Relaxed surfaces of Zr2Te3 (C2/m)

Miller indices refer to the conventional cell with roughly a = 7.0 Å, b = 12.1 Å, c = 7.1 Å, beta = 109.0°. A slab's termination, or an adsorbate's site, needn't be the most stable one. Unless it was free, the lattice is the bulk crystal's, which may come from another functional.

A (10-1) slab (24 Te and 16 Zr atoms), relaxed in r2SCAN+rVV10 with the first 20 atoms held:
40
Lattice="8.1688 0 0 0 12.0174 0 0 0 23.7753" pbc="T T F"
Te 8.152 2.071 10.366
Te 3.894 6.009 10.436
Te 8.152 9.947 10.366
Zr 1.965 0 10.455
Zr 6.049 0 10.455
Te 3.946 2.071 10.543
Zr 6.049 4.011 10.455
Te 0.036 6.009 10.473
Zr 6.049 8.006 10.455
Te 3.946 9.947 10.543
Te 1.948 3.938 13.232
Te 1.948 8.079 13.232
Te 2 0 13.339
Te 5.859 0 13.302
Zr 8.014 1.997 13.321
Zr 3.929 6.009 13.321
Zr 8.014 6.009 13.321
Zr 8.014 10.02 13.321
Te 5.911 3.938 13.409
Te 5.911 8.079 13.409
Te 2.124 4.116 7.027
Te 2.124 7.901 7.027
Te 6.24 3.916 7.376
Te 6.24 8.101 7.376
Te 2.072 0 7.519
Te 6.011 0 7.499
Zr 4.053 2.128 7.807
Zr 4.242 6.009 7.759
Zr 8.104 6.009 7.751
Zr 4.053 9.89 7.807
Zr 1.652 0 16.016
Zr 5.959 0 16.024
Zr 1.841 3.881 15.969
Zr 1.841 8.136 15.969
Te 3.823 6.009 16.256
Te 8.052 6.009 16.277
Te 7.823 2.093 16.399
Te 7.823 9.925 16.399
Te 3.77 1.893 16.748
Te 3.77 10.125 16.748

A (131) slab (24 Te and 16 Zr atoms), relaxed in r2SCAN+rVV10 with the first 20 atoms held:
40
Lattice="9.0999 0 0 3.8216 10.8122 0 0 0 23.7565" pbc="T T F"
Zr 4.996 1.333 10.445
Te 2.253 2.148 10.359
Zr 8.663 3.137 10.449
Te 9.547 5.881 10.369
Te 4.303 7.697 10.441
Zr 10.574 8.543 10.449
Te 7.779 0.392 10.528
Te 5.973 4.125 10.538
Zr 3.23 4.94 10.452
Te 7.745 9.388 10.456
Te 6.949 6.687 13.219
Te 5.143 10.42 13.228
Te 5.177 1.424 13.3
Zr 2.348 2.269 13.308
Te 8.619 3.115 13.316
Zr 9.692 5.872 13.304
Zr 4.259 7.676 13.308
Zr 7.925 9.479 13.312
Te 3.374 4.931 13.387
Te 10.668 8.664 13.397
Te 5.07 10.263 7.006
Te 6.789 6.748 7.144
Te 4.952 1.347 7.388
Te 10.449 8.424 7.373
Te 8.583 3.056 7.465
Te 3.17 4.894 7.459
Zr 7.665 0.311 7.795
Zr 5.902 4.082 7.801
Zr 4.086 7.63 7.756
Zr 7.821 9.459 7.761
Zr 5.1 1.354 15.995
Zr 8.835 3.182 16
Zr 7.02 6.731 15.956
Zr 5.256 10.501 15.962
Te 9.752 5.919 16.297
Te 4.338 7.756 16.291
Te 2.473 2.388 16.383
Te 7.97 9.465 16.369
Te 6.132 4.064 16.612
Te 7.851 0.549 16.75

A (010) slab (18 Te and 12 Zr atoms), relaxed in r2SCAN+rVV10 with the first 10 atoms held:
30
Lattice="6.9494 0 0 -2.3304 6.7376 0 0 0 31.1587" pbc="T T F"
Te 4.668 1.584 13.509
Te -0.049 5.153 13.509
Zr 2.309 3.369 13.582
Zr 3.475 0 15.579
Te 1.076 1.601 15.579
Zr -1.165 3.369 15.579
Te 3.543 5.136 15.579
Zr 2.309 3.369 17.577
Te 4.668 1.584 17.65
Te -0.049 5.153 17.65
Te 1.037 1.788 7.423
Te 3.582 4.949 7.423
Zr -1.165 3.369 8.245
Zr 0 0 9.487
Zr 2.309 3.369 9.606
Te 4.424 1.407 9.676
Te 0.195 5.33 9.676
Zr -1.165 3.369 11.394
Te 1.163 1.588 11.643
Te 3.456 5.15 11.643
Te 1.163 1.588 19.516
Te 3.456 5.15 19.516
Zr -1.165 3.369 19.764
Te 4.424 1.407 21.483
Te 0.195 5.33 21.483
Zr 2.309 3.369 21.552
Zr 0 0 21.671
Zr -1.165 3.369 22.914
Te 1.037 1.788 23.736
Te 3.582 4.949 23.736

A (001) slab (24 Te and 16 Zr atoms), relaxed in r2SCAN+rVV10 with the first 14 atoms held:
40
Lattice="6.941 0 0 -0.0167 12.0318 0 0 0 28.4751" pbc="T T F"
Te 5.236 2.949 12.636
Te 1.757 8.965 12.636
Te 1.768 1.079 12.653
Te 1.645 5.022 12.653
Te 5.23 7.095 12.653
Te 5.107 11.038 12.653
Zr 4.035 5.025 14.238
Zr 0.556 11.041 14.238
Te 6.313 1.086 15.839
Te 2.84 2.955 15.822
Te 6.425 5.029 15.822
Te 2.834 7.102 15.839
Te 6.302 8.971 15.822
Te 2.946 11.044 15.822
Zr 5.185 3.095 8.324
Te 3.869 5.387 8.814
Te 3.926 0.825 9.057
Te 0.805 3.012 9.147
Te 0.517 7.045 9.125
Te 0.52 11.038 9.11
Te 3.996 9.072 9.16
Zr 3.18 3.242 10.74
Zr 6.09 4.98 10.713
Zr 6.284 1.021 10.812
Zr 6.347 9.03 10.829
Zr 2.902 6.933 10.895
Zr 2.816 11.011 10.917
Zr 1.776 5.056 17.558
Zr 5.186 7.037 17.646
Zr 1.689 9.134 17.58
Zr 1.428 0.793 17.735
Zr 5.265 3.013 17.664
Zr 5.442 11.087 17.762
Te 3.803 1.023 19.328
Te 0.595 6.994 19.315
Te 0.682 3.21 19.418
Te 4.071 5.029 19.365
Te 4.074 9.021 19.35
Te 0.722 10.679 19.661
Zr 6.364 0.94 20.151

A (110) slab (18 Te and 12 Zr atoms), relaxed in r2SCAN+rVV10 with the first 14 atoms held:
30
Lattice="6.941 0 0 -1.1666 7.0331 0 0 0 31.3819" pbc="T T F"
Zr 2.889 4.093 11.784
Te 5.236 5.766 12.356
Te 4.007 1.787 13.263
Zr -0.583 3.517 13.707
Te 1.768 5.246 14.151
Te 0.539 1.267 15.059
Zr 2.885 2.941 15.631
Te 5.124 4.652 16.137
Zr 0.573 6.17 16.589
Te 4.13 0.656 17.04
Zr 6.368 2.367 17.547
Te 1.774 4.04 18.119
Te 0.544 0.061 19.026
Zr 2.896 1.791 19.47
Te 0.68 4.156 7.302
Te 5.075 6.923 8.315
Zr 2.816 5.285 8.618
Te 4.032 2.943 9.244
Zr -0.599 4.672 9.793
Te 1.502 6.508 10.705
Zr 5.196 0.984 10.835
Te 0.647 2.413 11.237
Te 5.252 3.553 19.807
Te 2.949 6.498 20.739
Zr 6.369 1.28 21.377
Te 1.488 3.223 21.781
Zr 4.126 4.157 22.182
Zr 2.629 0.839 22.66
Te -0.703 6.083 23.075
Te 4.888 2.04 23.926

A (121) slab (42 Te and 28 Zr atoms), relaxed in r2SCAN+rVV10 with the first 24 atoms held:
70
Lattice="11.4677 0 0 -0.2208 14.5292 0 0 0 26.2769" pbc="T T F"
Te 2.741 7.201 11.356
Zr -0.11 7.265 11.45
Zr 5.623 7.265 11.45
Te 8.506 7.328 11.544
Te 5.659 10.092 11.927
Zr 2.701 10.064 12.016
Te 11.212 10.157 12.023
Te 8.47 12.784 12.566
Zr 5.513 12.877 12.573
Te 2.556 12.849 12.662
Te 11.397 1.084 13.045
Zr 2.812 1.147 13.138
Zr 8.546 1.147 13.138
Te 5.694 1.211 13.232
Te 2.847 3.975 13.615
Zr 11.357 3.947 13.704
Te 8.4 4.04 13.711
Te 5.659 6.667 14.254
Zr 2.701 6.76 14.261
Te 11.212 6.732 14.35
Te 8.365 9.496 14.733
Zr 5.513 9.559 14.827
Zr 11.247 9.559 14.827
Te 2.661 9.623 14.921
Te 0.402 2.617 6.862
Te 5.64 2.367 7.365
Te 8.634 4.909 7.709
Zr 2.937 2.971 7.861
Te 2.951 5.65 8.014
Zr -0.067 5.084 8.274
Te -0.054 7.898 8.442
Zr 5.93 5.1 8.507
Te 5.718 7.958 8.583
Te 8.512 10.681 8.672
Zr 8.527 7.593 8.817
Te 2.719 10.64 9.087
Te -0.194 13.462 9.296
Zr 11.296 10.583 9.361
Te 5.498 13.369 9.592
Zr 8.343 13.362 9.921
Zr 2.65 13.36 9.984
Te 8.758 1.653 10.147
Te 2.802 1.73 10.326
Zr 5.85 1.698 10.297
Zr 8.422 4.489 10.659
Te -0.035 4.366 10.902
Te 5.54 4.413 11.196
Te -0.137 12.411 15.081
Te 5.438 12.458 15.374
Zr 8.448 12.335 15.618
Te 2.822 0.565 15.951
Zr 11.241 0.597 15.979
Te 8.333 0.642 16.13
Zr 2.753 3.464 16.293
Zr 8.528 3.462 16.356
Te 11.373 3.455 16.685
Zr 5.574 6.241 16.916
Te 5.597 3.362 16.981
Te 2.683 6.184 17.19
Zr 8.343 9.23 17.46
Te 8.359 6.143 17.605
Te 11.152 8.866 17.694
Te 5.456 8.926 17.835
Zr 10.941 11.724 17.77
Zr 5.47 11.74 18.003
Te 2.452 11.174 18.263
Zr 2.466 13.853 18.416
Te 8.236 11.915 18.568
Te 11.23 14.457 18.912
Te 5.001 14.207 19.415

A (001) slab (12 Te and 8 Zr atoms), relaxed in r2SCAN+rVV10 with the first 10 atoms held:
20
Lattice="6.941 0 0 -3.4622 6.0159 0 0 0 26.8909" pbc="T T F"
Zr 2.885 0.999 10.869
Zr -0.573 2.999 10.869
Zr 2.896 5.007 10.869
Te 1.774 3.067 12.636
Te 5.124 0.994 12.653
Te -1.694 4.937 12.653
Zr 0.573 0.991 14.238
Te 2.963 0.987 15.822
Te -0.622 3.061 15.822
Te 2.851 4.93 15.839
Zr 1.739 3.006 8.369
Te 0.456 0.788 9.077
Te 4.298 3.018 9.062
Te 0.471 5.231 9.062
Zr 5.217 0.99 17.639
Zr 1.717 2.969 17.638
Zr -1.744 5.016 17.639
Te 0.57 0.985 19.394
Te 4.044 2.997 19.377
Te 0.581 4.999 19.377

A (20-1) slab (36 Te and 24 Zr atoms), relaxed in r2SCAN+rVV10 with the first 22 atoms held:
60
Lattice="9.0999 0 0 2.3297 18.0501 0 0 0 25.2769" pbc="T T F"
Zr 9.828 8.641 10.926
Zr 10.993 17.666 10.926
Te 3.374 2.967 11.718
Te 4.539 11.992 11.718
Te 5.973 0.008 11.837
Te 0.772 5.923 11.837
Te 7.137 9.033 11.837
Te 1.937 14.948 11.837
Zr 3.23 0.18 12.638
Zr 0.592 3.18 12.638
Zr 7.043 6.193 12.638
Zr 4.394 9.205 12.638
Zr 1.757 12.205 12.638
Zr 8.208 15.218 12.638
Te 6.949 3.352 13.44
Te 4.214 6.463 13.44
Te 8.114 12.377 13.44
Te 5.379 15.488 13.44
Te 0.447 0.393 13.559
Te 1.612 9.418 13.559
Zr 4.259 3.744 14.351
Zr 5.423 12.769 14.351
Te 4.23 1.012 7.609
Te 1.858 4.242 7.798
Te 5.821 10.537 7.885
Te 3.178 13.464 7.884
Te 8.795 7.711 8.282
Te 9.944 16.766 8.275
Zr 4.198 3.414 8.975
Zr 6.172 8.253 9.385
Zr 3.453 11.086 9.407
Zr 10.034 14.103 9.417
Zr 8.754 5.09 9.501
Zr 7.347 16.986 9.504
Zr 1.948 1.717 9.582
Te 5.948 5.404 10.042
Te 3.361 8.206 9.952
Te 9.697 11.313 9.963
Te 7.203 14.22 10.026
Te 8.287 2.324 10.054
Te 4.528 16.959 10.079
Te 8.139 6.981 15.235
Te 5.8 10.061 15.223
Te 2.788 13.477 15.198
Te 4.389 1.072 15.314
Te 1.625 4.179 15.325
Te 9.213 16.216 15.251
Zr 3.038 10.668 15.695
Zr 5.333 7.295 15.775
Zr 9.069 13.449 15.773
Zr 1.533 1.299 15.87
Zr 7.914 4.132 15.892
Zr 6.382 16.332 15.86
Zr 9.889 8.971 16.302
Te 5.291 4.674 16.995
Te 6.472 13.669 17.002
Te 8.265 1.848 17.392
Te 4.138 16.971 17.393
Te 3.129 8.143 17.479
Te 9.856 11.373 17.668

A (152) slab (36 Te and 24 Zr atoms), relaxed in r2SCAN+rVV10 with the first 23 atoms held:
60
Lattice="9.0999 0 0 2.9477 17.3231 0 0 0 25.3375" pbc="T T F"
Zr 7.634 1.103 10.626
Te 4.852 2.045 10.699
Te 8.707 3.824 11.069
Zr 5.878 4.657 11.216
Te 3.049 5.489 11.364
Te 6.905 7.269 11.734
Zr 4.123 8.211 11.807
Te 10.479 9.029 11.858
Zr 7.789 9.989 12.109
Te 5.099 10.949 12.36
Zr 2.356 11.767 12.41
Te 8.673 12.709 12.483
Te 3.429 14.488 12.854
Zr 9.7 15.321 13.001
Te 6.871 16.153 13.148
Te 7.779 0.61 13.519
Zr 4.996 1.552 13.592
Te 2.253 2.37 13.642
Zr 8.663 3.33 13.894
Te 5.973 4.29 14.145
Zr 3.23 5.108 14.195
Te 9.547 6.049 14.268
Te 4.303 7.829 14.639
Te 2.072 3.987 7.21
Te 6.505 17.22 7.428
Te 8.004 1.524 7.698
Te 5.759 4.952 8.165
Te 9.519 7.079 8.326
Zr 1.624 1.504 8.43
Zr 8.499 4.411 8.415
Zr 3.278 6.133 8.75
Te 4.113 8.791 8.792
Zr 6.774 7.563 9.011
Te 7.67 10.389 9.179
Te 2.207 12.101 9.472
Te 5.88 14.027 9.526
Zr 5.007 11.375 9.662
Te 9.607 15.688 9.972
Zr 3.149 14.682 10.217
Zr 6.972 16.684 10.264
Te 1.26 0.147 10.859
Zr 10.571 8.764 14.823
Te 7.753 9.621 14.959
Zr 8.906 12.368 15.203
Te 2.534 11.285 15.419
Zr 3.379 13.969 15.5
Zr 7.142 15.684 15.799
Te 9.888 14.98 16.027
Te 6.168 13.007 16.063
Zr 2.291 1.978 16.352
Te 5.031 1.055 16.521
Te 4.476 16.493 16.611
Te 8.69 2.743 16.802
Zr 9.649 5.511 16.956
Te 3.253 4.52 17.205
Zr 4.057 7.257 17.283
Te 6.782 5.839 17.451
Zr 7.695 8.392 17.454
Te 1.396 8.199 17.861
Te 5.374 9.457 18.545

A (350) slab (42 Te and 28 Zr atoms), relaxed in r2SCAN+rVV10 with the first 25 atoms held:
70
Lattice="7.1292 0 0 -1.4502 24.3828 0 0 0 26.1517" pbc="T T F"
Zr -0.157 14.041 11.01
Te 5.705 16.692 11.066
Te 3.436 21.749 11.363
Zr 3.565 0 11.546
Te 2.243 2.634 11.73
Te -0.026 7.691 12.026
Zr 5.836 10.341 12.082
Te 4.514 12.879 12.178
Zr 3.407 15.518 12.355
Te 2.3 18.157 12.533
Zr 0.979 20.695 12.629
Te -0.288 23.346 12.685
Te 6.022 4.02 12.981
Zr 4.7 6.653 13.165
Te 3.379 9.287 13.348
Te 1.11 14.344 13.644
Zr -0.157 16.995 13.7
Te 5.65 19.532 13.796
Zr 4.543 22.172 13.974
Te 4.886 0.428 14.151
Zr 3.565 2.966 14.247
Te 2.298 5.616 14.303
Te 0.029 10.673 14.6
Zr 5.836 13.307 14.783
Te 4.514 15.941 14.967
Te 3.138 22.713 6.645
Te 3.41 3.158 7.769
Te 0.986 8.486 8.098
Te -0.35 23.803 8.2
Te 6.248 13.473 8.271
Zr 3.788 0.426 8.381
Te 3.043 19.191 8.474
Zr 4.615 21.602 8.769
Te -0.178 4.766 8.884
Zr -0.16 10.923 8.967
Zr 1.636 21.773 9.09
Zr 1.166 2.179 9.272
Te 4.478 9.945 9.391
Zr 5.819 7.327 9.633
Te 2.27 15.158 9.686
Zr 1.124 17.714 10.124
Te -0.474 20.125 10.143
Te 5.863 1.072 10.341
Zr 4.718 3.741 10.449
Te 3.308 6.16 10.523
Zr 2.366 8.776 10.746
Te 1.299 11.504 11.233
Te 0.99 1.804 15.09
Te 2.255 20.998 15.331
Zr 0.959 23.574 15.389
Zr -0.14 4.544 15.588
Te 6.098 7.158 15.801
Zr 4.642 9.534 15.883
Te 3.419 12.207 15.856
Zr -0.257 19.906 16.237
Te 1.245 17.439 16.255
Te 5.679 22.515 16.621
Zr 3.604 5.958 16.691
Te 4.918 3.339 16.945
Zr 1.06 11.011 17.06
Te 0.506 13.861 17.271
Zr 5.951 16.299 17.278
Zr 2.426 2.364 17.364
Te 2.405 8.494 17.437
Zr 5.182 12.802 17.978
Te 4.992 18.831 18.008
Te 1.74 24.202 18.07
Te 1.29 4.807 18.223
Te 5.913 10.151 18.625
Te 4.18 15.035 19.188

A (22-1) slab (24 Te and 16 Zr atoms), relaxed in r2SCAN+rVV10 with the first 14 atoms held:
40
Lattice="6.941 0 0 1.1457 13.62 0 0 0 26.6702" pbc="T T F"
Te 0.539 1.72 11.164
Te 4.08 12.189 11.634
Zr 1.729 10.434 11.964
Te 6.319 8.678 12.293
Te 1.774 5.528 12.763
Zr 6.368 3.769 12.953
Te 4.13 2.004 13.218
Zr 1.739 0.438 13.452
Te 7.436 12.491 13.686
Zr 5.198 10.726 13.951
Te 2.851 8.967 14.14
Te 5.247 5.817 14.61
Zr 2.896 4.061 14.94
Te 0.544 2.306 15.269
Te 4 11.077 7.34
Te 6.614 8.251 8.084
Te 4.234 2.122 8.579
Te 1.786 4.926 8.578
Zr 1.794 9.977 8.762
Zr 4.852 13.037 9.111
Zr 6.471 3.608 9.508
Te 7.415 12.192 9.758
Zr 5.302 10.073 9.975
Zr 0.572 6.758 10.456
Te 3.097 8.248 10.473
Te 5.006 5.478 10.918
Zr 2.941 3.504 11.002
Te 4.007 12.839 15.724
Zr 1.665 11.055 15.946
Te 6.581 9.036 15.996
Te 1.589 6.257 16.487
Zr 4.068 7.722 16.457
Zr 6.429 4.353 16.956
Te 4.18 2.503 17.081
Zr 5.25 11.048 17.337
Te 7.398 12.647 17.988
Zr 2.92 4.622 18.295
Te 2.993 9.681 18.308
Te 5.109 6.315 18.806
Te 0.721 3.42 19.381
